Relaxed structures from a DFT study of the intrinsic stacking fault on (111) in a random diamond-cubic Si0.75Ge0.25 alloy

They can include metastable forms and reference structures, such as a clean host or a free molecule. Learned potentials proposed many of the starting structures, and made any amorphous part.

The alloy (36 Ge and 108 Si atoms), relaxed in r2SCAN:
144
Lattice="11.66 -6.7319 0 0 13.4638 0 -1.9433 1.122 19.0801" pbc="T T T"
Si 9.674 -1.158 0.363
Ge 1.94 -1.07 0.402
Si 5.826 -1.131 0.354
Ge 7.779 2.242 0.418
Si -0.019 2.258 0.409
Ge 3.89 2.26 0.396
Si 1.947 5.575 0.422
Si 5.872 5.601 0.418
Si 9.719 5.628 0.411
Si -0.032 8.984 0.43
Si 3.925 8.97 0.413
Si 7.778 8.966 0.365
Si 1.928 -1.07 2.814
Ge 5.799 -1.087 2.765
Ge 9.693 -1.143 2.779
Si 0.01 2.247 2.8
Si 3.884 2.263 2.817
Si 7.77 2.264 2.841
Si 1.986 5.581 2.795
Si 5.845 5.594 2.803
Si 9.723 5.613 2.798
Si 3.885 8.932 2.782
Ge 7.804 8.937 2.78
Si -0.032 8.998 2.789
Si 9.741 -3.392 3.615
Si -0.015 0.015 3.602
Si 3.848 0.04 3.578
Si 7.758 0.026 3.572
Si 1.948 3.359 3.595
Si 5.821 3.368 3.604
Si 9.717 3.386 3.591
Ge 0.04 6.742 3.592
Si 3.907 6.709 3.592
Si 7.78 6.687 3.607
Ge 1.94 10.11 3.565
Ge 5.81 10.08 3.614
Si 9.748 3.404 5.944
Si 9.721 -3.379 5.977
Si -0.02 0.016 5.972
Ge 3.843 -0.007 5.97
Ge 7.773 -0.034 5.953
Si 1.942 3.359 5.958
Si 5.802 3.398 5.962
Si 0.05 6.706 5.986
Si 3.902 6.721 5.966
Si 7.775 6.766 5.968
Ge 1.94 10.08 6.01
Si 5.831 10.079 6.008
Ge 9.761 1.143 6.731
Si 0.007 4.472 6.719
Si 9.711 -5.607 6.767
Si 7.775 -2.289 6.773
Si 1.896 1.137 6.774
Ge 5.821 1.157 6.795
Si 3.868 4.49 6.757
Ge 7.778 4.502 6.766
Si 1.971 7.805 6.783
Si 5.83 7.845 6.769
Si 3.909 11.202 6.769
Si -0.011 11.256 6.778
Si 7.736 -2.266 9.132
Si 1.933 1.121 9.137
Ge 0.035 4.462 9.112
Si 3.874 4.467 9.123
Si 1.989 7.822 9.143
Si 9.707 7.848 9.136
Si 5.843 7.864 9.136
Si -0.001 11.265 9.14
Ge 3.881 -2.239 9.158
Si 5.818 1.137 9.189
Ge 9.688 1.153 9.161
Si 7.799 4.482 9.165
Si 7.774 -4.489 9.927
Ge 9.691 -1.15 9.926
Si 1.92 -1.095 9.941
Si 5.841 -1.103 9.946
Si -0.006 2.211 9.913
Si 3.863 2.243 9.916
Si 1.974 5.601 9.945
Ge 5.831 5.601 9.937
Si 9.717 5.616 9.939
Si 3.906 8.948 9.93
Si 7.733 2.275 9.972
Ge 0.046 8.999 9.952
Si 7.785 -4.477 12.29
Si 5.821 -1.09 12.303
Ge -0.01 2.239 12.312
Ge 3.877 2.253 12.322
Si 7.772 2.263 12.33
Si 1.926 5.597 12.306
Si 5.835 5.584 12.333
Si 9.746 5.589 12.301
Si 0.014 8.977 12.349
Si 3.873 8.978 12.282
Si 1.945 12.34 12.307
Ge 9.705 -1.118 12.36
Ge 5.826 -3.356 13.107
Si 9.688 -3.384 13.136
Si 3.877 -0.021 13.111
Si 7.733 0.029 13.089
Si 1.929 3.393 13.137
Si 5.847 3.372 13.133
Si 9.726 3.361 13.091
Si 0.029 6.741 13.114
Ge 3.884 6.727 13.116
Ge 7.79 6.732 13.109
Si 1.956 10.1 13.064
Si 0.006 13.435 13.087
Si 9.707 3.372 15.443
Si 9.707 -3.363 15.494
Ge -0.01 0.045 15.479
Si 3.882 -0.004 15.48
Ge 7.728 -0.016 15.477
Si 1.943 3.383 15.5
Si 5.796 3.362 15.492
Si 0.047 6.699 15.47
Si 3.906 6.719 15.515
Si 7.766 6.772 15.509
Ge 2.001 10.069 15.459
Si 5.834 10.088 15.517
Ge 9.749 1.121 16.25
Si 9.683 -5.576 16.305
Si 7.77 -2.277 16.291
Si 3.923 -2.229 16.299
Si 1.969 1.147 16.269
Si 5.788 1.138 16.288
Si -0.009 4.477 16.282
Si 3.882 4.493 16.288
Ge 7.763 4.499 16.291
Si 1.968 7.809 16.268
Si 5.823 7.855 16.3
Ge -0.005 11.204 16.266
Si 1.974 1.125 18.643
Si 9.683 -5.573 18.681
Si 7.764 -2.261 18.669
Si 3.898 -2.25 18.678
Si 5.815 1.099 18.663
Ge 9.704 1.112 18.709
Si -0.037 4.49 18.669
Si 3.901 4.519 18.667
Si 7.794 4.515 18.708
Ge 1.959 7.833 18.68
Si 5.839 7.851 18.683
Ge 0.001 11.193 18.715

The alloy (36 Ge and 108 Si atoms), relaxed in r2SCAN:
144
Lattice="11.66 -6.7319 0 0 13.4638 0 0 -2.244 19.0807" pbc="T T T"
Si 7.779 -4.509 0.353
Si 11.656 -4.497 0.364
Si 1.932 -1.061 0.415
Ge 5.82 -1.106 0.405
Ge 9.681 -1.139 0.413
Si 3.893 2.25 0.392
Si 7.772 2.252 0.415
Si 11.627 2.272 0.448
Si 1.944 5.566 0.411
Si 5.875 5.567 0.401
Si 9.725 5.611 0.37
Ge 3.915 8.989 0.418
Ge 7.747 -4.456 2.765
Ge 11.647 -4.501 2.78
Si 1.955 -1.11 2.803
Si 5.823 -1.104 2.822
Si 9.706 -1.103 2.835
Si 3.928 2.225 2.777
Si 7.777 2.231 2.803
Si 1.92 5.623 2.775
Si 5.829 5.56 2.774
Ge 9.749 5.576 2.784
Si -0.001 8.978 2.82
Si 3.877 9.016 2.824
Si 5.794 -3.329 3.58
Si 9.705 -3.34 3.571
Si 0.026 -0.019 3.617
Si 3.891 0.003 3.592
Si 7.76 0.003 3.603
Si 5.844 3.345 3.596
Si 9.714 3.324 3.611
Ge 1.99 3.378 3.599
Si 0.002 6.742 3.58
Ge 3.887 6.734 3.567
Ge 7.752 6.712 3.614
Si 1.931 10.114 3.597
Si 0.033 6.765 5.936
Ge 5.788 -3.374 5.972
Ge 9.718 -3.4 5.953
Si 0.003 -0.009 5.978
Si 3.885 0 5.956
Si 7.745 0.034 5.961
Si 1.995 3.341 5.992
Si 5.841 3.357 5.97
Si 9.713 3.403 5.97
Ge 3.884 6.71 6.011
Si 7.772 6.713 6.008
Si 1.925 10.116 5.967
Si 1.949 1.109 6.722
Ge 0.045 4.509 6.733
Si 9.715 -5.654 6.775
Si 3.84 -2.224 6.769
Ge 7.765 -2.207 6.793
Si 5.811 1.127 6.758
Ge 9.723 1.136 6.76
Si 3.913 4.44 6.792
Si 7.769 4.481 6.774
Si 11.653 4.492 6.762
Si 5.851 7.836 6.77
Si 1.931 7.89 6.772
Si 9.677 -5.632 9.135
Si 3.876 -2.243 9.133
Ge 1.977 1.099 9.113
Si 5.817 1.102 9.124
Si 7.785 4.5 9.14
Si 11.65 4.484 9.132
Si 1.942 7.899 9.136
Si 7.762 -2.228 9.187
Ge 11.632 -2.213 9.163
Si 9.743 1.116 9.16
Si 3.932 4.456 9.15
Ge 5.824 7.858 9.159
Si 7.783 -4.468 9.949
Ge 11.634 -4.517 9.93
Si 1.937 -1.155 9.909
Si 5.807 -1.124 9.912
Si 3.918 2.233 9.949
Ge 7.776 2.233 9.934
Si 5.848 5.582 9.937
Si 9.719 5.607 9.928
Si 0.002 8.982 9.933
Si 3.865 9.003 9.938
Si 9.678 -1.092 9.97
Ge 1.99 5.633 9.953
Si 7.763 -4.455 12.307
Ge 1.934 -1.127 12.307
Ge 5.821 -1.115 12.317
Si 9.717 -1.105 12.328
Si 3.869 2.227 12.309
Si 7.78 2.217 12.33
Si 5.816 5.61 12.29
Si 9.731 5.618 12.292
Si 0.031 8.954 12.295
Si 3.891 8.972 12.304
Ge 11.647 -4.486 12.364
Si 1.958 5.61 12.351
Si 11.633 -6.752 13.141
Si 5.819 -3.383 13.116
Si 9.676 -3.336 13.094
Si 3.874 0.023 13.135
Si 7.79 0.006 13.125
Si 1.972 3.373 13.115
Ge 5.828 3.357 13.119
Ge 9.735 3.363 13.11
Si 0.008 6.729 13.086
Si 3.898 6.734 13.07
Ge 7.772 6.741 13.105
Si 1.952 10.07 13.075
Si 11.648 0.008 15.437
Si 11.654 -6.731 15.501
Si 5.822 -3.362 15.488
Ge 9.67 -3.378 15.483
Si 3.888 0.01 15.498
Si 7.738 -0.006 15.483
Si 1.992 3.332 15.471
Si 5.848 3.347 15.519
Si 9.71 3.401 15.512
Ge 3.94 6.707 15.468
Si 7.779 6.723 15.512
Ge 1.937 10.145 15.462
Ge 0.034 4.493 16.244
Si 9.714 -5.64 16.289
Si 3.904 -2.22 16.285
Si 7.731 -2.221 16.294
Si 1.944 1.109 16.286
Si 5.826 1.117 16.292
Ge 9.702 1.123 16.292
Si 3.912 4.442 16.268
Si 7.766 4.488 16.295
Si 11.635 4.513 16.3
Ge 1.929 7.848 16.262
Si 5.87 7.874 16.288
Si 9.716 -5.645 18.665
Si 3.859 -2.217 18.668
Si 7.76 -2.202 18.669
Si 1.939 1.105 18.676
Si 5.839 1.104 18.678
Si 9.705 1.125 18.713
Ge 3.905 4.436 18.68
Ge 0.023 4.508 18.698
Si 7.781 4.47 18.677
Si 11.652 4.494 18.676
Ge 1.91 7.894 18.709
Si 5.869 7.855 18.657

The alloy (36 Ge and 108 Si atoms), relaxed in r2SCAN:
144
Lattice="11.66 -6.7319 0 0 13.4638 0 1.9433 1.122 19.0806" pbc="T T T"
Si 11.659 -4.487 0.364
Si 9.676 -1.158 0.351
Si 1.944 -1.057 0.41
Ge 5.815 -1.118 0.4
Ge 7.768 2.247 0.409
Si 3.878 2.258 0.402
Si 1.948 5.559 0.387
Si 5.87 5.587 0.407
Si 9.724 5.63 0.416
Si 3.919 8.981 0.408
Si 7.779 8.951 0.394
Ge 11.639 2.265 0.456
Ge 11.691 -4.521 2.779
Si 5.81 -1.08 2.813
Ge 9.681 -1.091 2.762
Si 3.898 2.246 2.796
Si 7.769 2.258 2.826
Ge 1.934 5.586 2.794
Si 5.879 5.583 2.786
Si 9.725 5.602 2.804
Si 7.765 8.93 2.772
Si 3.869 8.997 2.773
Si 1.949 12.354 2.795
Si 11.655 2.268 2.865
Ge 9.692 -3.387 3.611
Si 3.873 0.015 3.601
Si 7.73 0.034 3.578
Si 11.646 0.021 3.568
Si 1.971 3.337 3.619
Si 5.833 3.361 3.592
Si 9.703 3.374 3.61
Ge 3.938 6.746 3.593
Si 7.79 6.713 3.598
Si 11.664 6.692 3.604
Si 1.953 10.12 3.579
Ge 5.829 10.107 3.573
Si 1.98 10.137 5.936
Si 9.714 -3.387 6.005
Si 3.867 0.016 5.971
Ge 7.727 -0.01 5.97
Ge 11.658 -0.037 5.95
Si 1.947 3.35 5.98
Si 5.826 3.362 5.956
Si 9.685 3.402 5.966
Si 3.94 6.708 5.986
Si 7.786 6.724 5.971
Si 11.659 6.767 5.966
Ge 5.827 10.079 6.016
Si 3.891 4.474 6.718
Ge 1.986 7.876 6.726
Si 7.794 -2.263 6.772
Si 11.658 -2.292 6.772
Si 1.936 1.122 6.767
Si 5.781 1.139 6.773
Ge 9.705 1.156 6.791
Si 7.751 4.492 6.76
Ge 11.666 4.501 6.76
Si 5.856 7.806 6.791
Si 9.714 7.844 6.771
Si 3.875 11.256 6.779
Si 11.62 -2.267 9.132
Si 1.933 1.116 9.135
Si 5.819 1.122 9.136
Ge 3.92 4.464 9.11
Si 7.759 4.467 9.125
Si 5.875 7.822 9.149
Si 9.729 7.864 9.138
Si 3.885 11.265 9.141
Ge 7.767 -2.241 9.16
Si 9.705 1.136 9.186
Si 11.686 4.482 9.161
Ge 1.914 7.886 9.158
Si 11.662 -4.489 9.928
Si 5.809 -1.094 9.94
Si 9.727 -1.103 9.948
Si 3.88 2.212 9.91
Si 7.752 2.241 9.914
Ge 1.918 5.582 9.925
Si 5.861 5.601 9.947
Ge 9.719 5.6 9.935
Si 7.794 8.948 9.935
Si 1.945 12.348 9.938
Si 11.621 2.275 9.97
Ge 3.932 9 9.953
Si 11.673 -4.476 12.291
Si 5.834 -1.124 12.306
Si 9.706 -1.09 12.305
Ge 3.877 2.241 12.307
Ge 7.766 2.25 12.32
Si 11.661 2.263 12.33
Si 5.815 5.596 12.307
Si 9.723 5.585 12.331
Si 7.762 8.977 12.287
Si 1.975 12.322 12.299
Ge 1.933 5.613 12.36
Si 3.902 8.978 12.352
Ge 9.714 -3.356 13.108
Si 3.895 -0.026 13.078
Si 7.762 -0.02 13.119
Si 11.62 0.028 13.086
Si 1.915 3.347 13.141
Si 5.818 3.39 13.13
Si 9.734 3.373 13.131
Si 3.917 6.74 13.113
Ge 7.772 6.726 13.12
Ge 11.678 6.733 13.108
Si 1.953 10.096 13.092
Si 5.844 10.101 13.066
Si 1.934 10.108 15.445
Si 9.72 -3.376 15.517
Ge 3.88 0.048 15.467
Si 7.763 -0.003 15.492
Ge 11.612 -0.019 15.473
Si 1.934 3.364 15.502
Si 5.83 3.377 15.489
Si 9.679 3.363 15.491
Si 3.937 6.699 15.468
Si 7.792 6.717 15.521
Si 11.653 6.772 15.507
Ge 5.889 10.073 15.462
Ge 1.974 7.854 16.236
Si 11.654 -2.278 16.294
Si 7.812 -2.23 16.307
Si 1.915 1.146 16.307
Si 9.674 1.14 16.282
Si 5.848 1.15 16.283
Si 3.886 4.473 16.275
Si 7.76 4.487 16.291
Ge 11.646 4.5 16.289
Si 5.856 7.812 16.27
Si 9.711 7.855 16.301
Ge 3.883 11.213 16.262
Si 7.791 -2.271 18.685
Si 11.65 -2.271 18.674
Si 1.936 1.133 18.686
Si 9.72 1.113 18.652
Si 5.81 1.161 18.666
Si 3.882 4.469 18.661
Si 7.747 4.493 18.674
Si 11.655 4.531 18.703
Ge 1.939 7.821 18.687
Ge 5.843 7.838 18.684
Si 9.728 7.843 18.685
Ge 3.917 11.258 18.709

The alloy (36 Ge and 108 Si atoms), relaxed in r2SCAN:
144
Lattice="11.66 -6.7319 0 0 13.4638 0 0 -2.244 19.0803" pbc="T T T"
Si 9.724 -5.611 0.338
Si 7.791 -2.246 0.337
Ge 3.911 -2.228 0.386
Si 1.934 1.11 0.376
Ge 5.819 1.129 0.39
Ge 9.682 1.138 0.408
Si 0.01 4.444 0.35
Si 3.896 4.452 0.376
Si 7.759 4.504 0.383
Si 11.616 4.518 0.412
Si 1.947 7.847 0.425
Si 5.872 7.871 0.376
Ge 9.752 -5.613 2.749
Si 3.929 4.457 2.749
Si 5.824 7.883 2.749
Si 3.878 -2.243 2.802
Ge 7.759 -2.225 2.757
Ge 11.654 -2.221 2.763
Si 1.964 1.068 2.764
Si 5.825 1.122 2.81
Si 9.699 1.147 2.827
Si 7.766 4.455 2.767
Si 11.651 4.489 2.793
Si 1.914 7.884 2.785
Ge 3.875 6.725 3.545
Si 5.799 -3.371 3.551
Si 9.709 -3.365 3.554
Si 0.035 -0.022 3.59
Si 3.902 -0.016 3.583
Si 7.764 0.035 3.597
Si 11.65 0.049 3.576
Ge 1.986 3.331 3.581
Si 5.842 3.354 3.587
Si 9.711 3.385 3.589
Ge 7.748 6.714 3.588
Si 1.934 10.111 3.582
Si 0.028 6.769 5.946
Ge 5.786 -3.381 5.963
Ge 9.719 -3.4 5.952
Si 0.006 -0.008 5.974
Si 3.883 -0.005 5.963
Si 7.744 0.033 5.969
Si 1.997 3.335 5.992
Si 5.844 3.36 5.977
Si 9.711 3.413 5.972
Ge 3.885 6.711 6.008
Si 7.774 6.714 6.003
Si 1.922 10.112 5.97
Si 1.949 1.105 6.732
Ge 0.047 4.508 6.738
Si 9.717 -5.655 6.776
Si 3.84 -2.231 6.774
Ge 7.762 -2.212 6.794
Si 5.81 1.126 6.766
Ge 9.719 1.143 6.77
Si 3.912 4.44 6.794
Si 7.769 4.485 6.783
Si 11.654 4.495 6.769
Si 5.852 7.833 6.773
Si 1.931 7.888 6.78
Si 9.678 -5.632 9.136
Si 3.878 -2.246 9.138
Ge 1.977 1.095 9.123
Si 5.817 1.103 9.131
Si 7.785 4.502 9.148
Si 11.651 4.486 9.138
Si 1.943 7.898 9.143
Si 7.761 -2.23 9.188
Ge 11.632 -2.214 9.168
Si 9.741 1.122 9.169
Si 3.93 4.457 9.153
Ge 5.824 7.856 9.162
Ge 11.634 -4.517 9.935
Si 1.94 -1.157 9.918
Si 5.808 -1.123 9.917
Ge 7.773 2.238 9.945
Si 5.847 5.583 9.942
Si 9.72 5.61 9.934
Si 0.002 8.985 9.94
Si 3.865 9.003 9.943
Si 7.784 -4.469 9.95
Si 9.676 -1.089 9.969
Si 3.918 2.236 9.953
Ge 1.989 5.635 9.96
Si 7.763 -4.455 12.308
Ge 1.936 -1.128 12.316
Ge 5.822 -1.115 12.323
Si 9.715 -1.104 12.328
Si 3.871 2.23 12.313
Si 7.778 2.22 12.341
Si 5.816 5.613 12.294
Si 9.731 5.622 12.297
Si 0.031 8.957 12.301
Si 3.89 8.973 12.308
Ge 11.649 -4.486 12.37
Si 1.958 5.611 12.358
Si 11.635 -6.753 13.149
Si 5.82 -3.386 13.119
Si 9.676 -3.336 13.094
Si 3.875 0.024 13.139
Si 7.791 0.005 13.134
Si 1.974 3.372 13.121
Ge 5.826 3.361 13.128
Ge 9.735 3.367 13.115
Si 0.005 6.729 13.088
Si 3.898 6.735 13.074
Ge 7.771 6.741 13.112
Si 1.953 10.067 13.085
Si 11.644 0.008 15.438
Si 11.655 -6.737 15.51
Si 5.825 -3.368 15.491
Ge 9.672 -3.382 15.482
Si 3.889 0.01 15.5
Si 7.739 -0.005 15.494
Si 1.992 3.329 15.478
Si 5.844 3.354 15.528
Si 9.709 3.405 15.516
Ge 3.941 6.706 15.471
Si 7.78 6.723 15.521
Ge 1.938 10.139 15.474
Ge 0.033 4.491 16.238
Si 9.716 -5.64 16.291
Si 3.909 -2.221 16.279
Si 7.733 -2.226 16.289
Si 1.945 1.104 16.289
Si 5.824 1.123 16.288
Ge 9.702 1.133 16.293
Si 3.905 4.448 16.278
Si 7.764 4.491 16.302
Si 11.636 4.508 16.307
Ge 1.929 7.839 16.261
Si 5.87 7.87 16.296
Si 9.725 -5.62 18.649
Si 7.755 -2.264 18.644
Si 3.861 -2.222 18.639
Si 5.839 1.144 18.65
Si 1.953 1.101 18.661
Si 9.697 1.159 18.694
Ge 0.021 4.469 18.675
Ge 3.902 4.486 18.676
Si 7.786 4.491 18.667
Si 11.657 4.492 18.665
Ge 1.898 7.844 18.691
Si 5.867 7.847 18.651

The alloy (36 Ge and 108 Si atoms), relaxed in r2SCAN:
144
Lattice="11.66 -6.7319 0 0 13.4638 0 1.9433 1.122 19.0807" pbc="T T T"
Si 11.673 -2.296 0.342
Si 7.796 -2.247 0.325
Si 9.717 7.85 0.346
Si 1.932 1.118 0.379
Ge 5.815 1.129 0.383
Ge 9.682 1.139 0.394
Si 3.886 4.448 0.39
Si 7.757 4.509 0.387
Si 11.616 4.52 0.415
Si 1.953 7.845 0.432
Si 5.878 7.861 0.378
Ge 3.912 11.243 0.381
Ge 7.769 -2.198 2.736
Ge 11.711 -2.234 2.75
Si 1.953 1.111 2.772
Si 5.817 1.128 2.801
Si 9.704 1.15 2.809
Si 3.897 4.436 2.772
Si 7.76 4.478 2.775
Si 11.649 4.494 2.797
Si 5.855 7.828 2.751
Ge 9.719 7.807 2.762
Si 1.931 7.883 2.794
Si 3.854 11.249 2.792
Si 11.653 0.035 3.54
Ge 9.725 -3.366 3.607
Si 3.886 0.008 3.592
Si 7.764 0.048 3.563
Si 1.979 3.333 3.588
Si 5.837 3.355 3.576
Si 9.706 3.387 3.581
Ge 3.89 6.711 3.569
Si 7.752 6.698 3.59
Si 11.694 6.719 3.59
Si 1.934 10.12 3.564
Ge 5.797 10.083 3.564
Ge 11.663 -0.032 5.945
Si 1.97 10.135 5.94
Si 9.72 -3.382 6.014
Si 3.867 0.014 5.977
Ge 7.729 -0.009 5.97
Si 1.949 3.352 5.973
Si 5.829 3.361 5.959
Si 9.687 3.403 5.959
Si 3.936 6.702 5.985
Si 7.782 6.721 5.976
Si 11.664 6.773 5.97
Ge 5.826 10.077 6.02
Si 3.892 4.471 6.726
Ge 1.989 7.875 6.74
Si 7.796 -2.262 6.774
Si 11.664 -2.287 6.776
Si 1.939 1.127 6.775
Si 5.783 1.138 6.778
Ge 9.709 1.159 6.794
Si 7.753 4.49 6.766
Ge 11.663 4.506 6.769
Si 5.852 7.803 6.794
Si 9.714 7.846 6.773
Si 3.871 11.253 6.783
Si 11.624 -2.264 9.136
Si 1.935 1.118 9.142
Si 5.82 1.12 9.142
Ge 3.92 4.461 9.118
Si 7.76 4.466 9.131
Si 9.728 7.865 9.141
Si 3.883 11.263 9.145
Ge 7.767 -2.24 9.163
Si 9.706 1.137 9.189
Si 11.683 4.484 9.169
Si 5.871 7.821 9.152
Ge 1.915 7.884 9.169
Si 11.661 -4.488 9.93
Si 5.806 -1.096 9.944
Si 3.881 2.209 9.919
Si 7.751 2.24 9.919
Ge 1.919 5.58 9.936
Ge 9.716 5.601 9.943
Si 7.79 8.947 9.937
Si 1.943 12.348 9.941
Si 9.728 -1.103 9.95
Si 11.619 2.275 9.974
Si 5.86 5.599 9.95
Ge 3.931 8.999 9.962
Si 11.673 -4.476 12.294
Si 5.832 -1.126 12.31
Si 9.707 -1.089 12.308
Ge 3.879 2.238 12.316
Ge 7.766 2.249 12.324
Si 11.658 2.262 12.332
Si 5.814 5.595 12.311
Si 9.721 5.586 12.34
Si 7.759 8.978 12.29
Si 1.973 12.321 12.302
Ge 1.933 5.612 12.371
Si 3.901 8.977 12.359
Ge 9.714 -3.355 13.11
Si 3.895 -0.03 13.086
Si 7.762 -0.021 13.12
Si 11.62 0.03 13.096
Si 1.918 3.345 13.147
Si 5.82 3.39 13.137
Si 9.734 3.374 13.136
Si 3.919 6.739 13.12
Ge 7.769 6.728 13.125
Ge 11.679 6.734 13.113
Si 1.949 10.095 13.091
Si 5.842 10.1 13.076
Si 1.928 10.107 15.442
Si 9.723 -3.373 15.519
Ge 3.88 0.043 15.476
Si 7.767 -0.002 15.493
Ge 11.617 -0.015 15.485
Si 1.94 3.362 15.508
Si 5.835 3.379 15.497
Si 9.682 3.366 15.496
Si 3.937 6.697 15.476
Si 7.788 6.722 15.526
Si 11.655 6.774 15.513
Ge 5.885 10.073 15.473
Ge 1.979 7.856 16.241
Si 11.661 -2.277 16.29
Si 7.812 -2.23 16.301
Si 1.919 1.145 16.311
Si 5.85 1.148 16.277
Si 9.675 1.142 16.285
Si 3.891 4.47 16.281
Si 7.766 4.493 16.293
Ge 11.645 4.503 16.293
Si 5.85 7.813 16.281
Si 9.709 7.857 16.295
Ge 3.872 11.205 16.265
Si 11.67 -2.26 18.649
Si 5.799 1.149 18.635
Si 9.697 1.103 18.637
Si 3.897 4.466 18.649
Si 7.811 -2.255 18.658
Si 1.938 1.129 18.672
Si 7.778 4.514 18.657
Si 11.639 4.529 18.693
Ge 1.969 7.833 18.678
Ge 5.848 7.846 18.681
Si 9.73 7.855 18.658
Ge 3.842 11.209 18.696

The alloy (36 Ge and 108 Si atoms), relaxed in r2SCAN:
144
Lattice="11.66 -6.7319 0 0 13.4638 0 -1.9433 1.122 19.08" pbc="T T T"
Si 7.799 -2.252 0.331
Si 9.715 -5.608 0.354
Ge 3.92 -2.224 0.376
Si 1.929 1.119 0.371
Ge 5.819 1.134 0.382
Ge 9.686 1.141 0.397
Si 0.007 4.431 0.354
Si 3.884 4.456 0.391
Si 7.756 4.512 0.392
Si 11.614 4.525 0.398
Si 1.961 7.835 0.422
Si 5.869 7.861 0.39
Ge 7.802 -2.222 2.746
Si 3.894 -2.207 2.784
Si 1.951 1.107 2.76
Si 5.821 1.139 2.8
Si 9.691 1.165 2.809
Ge 0.018 4.442 2.769
Si 3.891 4.47 2.776
Si 7.753 4.491 2.783
Si 1.984 7.838 2.779
Si 5.823 7.819 2.77
Ge 9.707 7.841 2.775
Si -0.035 11.245 2.77
Si 9.717 -3.375 3.607
Si 0.024 -0.005 3.588
Si 3.889 0.013 3.55
Si 7.764 0.038 3.552
Si 1.985 3.326 3.579
Si 5.825 3.371 3.578
Si 9.703 3.402 3.571
Si 3.895 6.705 3.579
Si 7.742 6.714 3.589
Ge 0.006 6.756 3.587
Ge 1.937 10.108 3.551
Ge 5.814 10.08 3.594
Si 9.743 3.407 5.944
Si 9.715 -3.376 5.983
Si -0.013 0.013 5.973
Ge 3.844 -0.009 5.964
Ge 7.775 -0.032 5.954
Si 1.947 3.353 5.958
Si 5.804 3.398 5.957
Si 0.046 6.707 5.995
Si 3.901 6.72 5.971
Si 7.767 6.77 5.969
Ge 1.938 10.082 6.012
Si 5.833 10.078 6.007
Ge 9.759 1.147 6.746
Si 0.008 4.47 6.72
Si 7.771 -2.287 6.782
Si 1.899 1.134 6.781
Ge 5.82 1.158 6.798
Si 3.87 4.488 6.762
Ge 7.774 4.505 6.773
Si 1.969 7.807 6.788
Si 5.826 7.846 6.78
Si 9.711 7.855 6.763
Si 3.91 11.201 6.772
Si -0.015 11.255 6.785
Si 7.734 -2.264 9.14
Si 1.936 1.118 9.143
Ge 0.037 4.46 9.113
Si 3.876 4.466 9.128
Si 1.988 7.823 9.148
Si 9.709 7.847 9.134
Si 5.842 7.866 9.145
Si -0.002 11.263 9.147
Ge 3.881 -2.24 9.161
Si 5.818 1.137 9.192
Ge 9.687 1.155 9.174
Si 7.797 4.484 9.171
Si 7.778 -4.49 9.929
Ge 9.694 -1.152 9.932
Si 1.922 -1.097 9.946
Si -0.004 2.208 9.914
Si 3.866 2.241 9.921
Si 1.977 5.6 9.946
Ge 5.831 5.601 9.944
Si 9.718 5.616 9.942
Si 3.905 8.949 9.938
Si 5.84 -1.102 9.954
Si 7.732 2.276 9.977
Ge 0.048 8.999 9.961
Si 7.789 -4.477 12.292
Si 5.82 -1.089 12.311
Ge -0.007 2.237 12.313
Ge 3.879 2.249 12.326
Si 7.77 2.263 12.335
Si 1.929 5.595 12.308
Si 5.835 5.585 12.339
Si 9.746 5.589 12.304
Si 3.873 8.979 12.29
Si 1.946 12.338 12.312
Ge 9.707 -1.12 12.367
Si 0.015 8.977 12.359
Ge 5.828 -3.357 13.108
Si 9.691 -3.386 13.143
Si 3.875 -0.021 13.124
Si 7.734 0.03 13.096
Si 1.932 3.391 13.136
Si 5.845 3.373 13.139
Si 9.722 3.362 13.094
Si 0.032 6.739 13.117
Ge 3.883 6.728 13.123
Ge 7.79 6.735 13.114
Si 1.955 10.101 13.076
Si 0.007 13.434 13.088
Si 9.699 3.373 15.446
Si 9.713 -3.368 15.503
Ge -0.009 0.043 15.479
Si 3.879 -0.003 15.496
Ge 7.728 -0.015 15.484
Si 1.946 3.38 15.497
Si 5.791 3.364 15.498
Si 0.049 6.697 15.473
Si 3.902 6.722 15.522
Si 7.763 6.775 15.514
Ge 1.997 10.074 15.472
Si 5.836 10.089 15.517
Ge 9.751 1.121 16.245
Si 9.688 -5.583 16.306
Si 7.774 -2.277 16.286
Si 3.928 -2.232 16.301
Si 1.963 1.148 16.277
Si 5.789 1.14 16.29
Si 0.002 4.473 16.283
Si 3.877 4.495 16.294
Ge 7.755 4.503 16.291
Si 1.965 7.812 16.27
Si 5.82 7.859 16.302
Ge -0.015 11.204 16.267
Si 7.783 -2.261 18.643
Si 5.814 1.101 18.643
Si 1.915 1.15 18.635
Si 9.707 -5.597 18.665
Si 3.929 -2.259 18.658
Ge 9.742 1.095 18.684
Si 0.008 4.47 18.653
Si 3.89 4.519 18.659
Si 7.749 4.53 18.69
Ge 1.965 7.845 18.665
Si 5.84 7.859 18.668
Ge -0.041 11.207 18.7
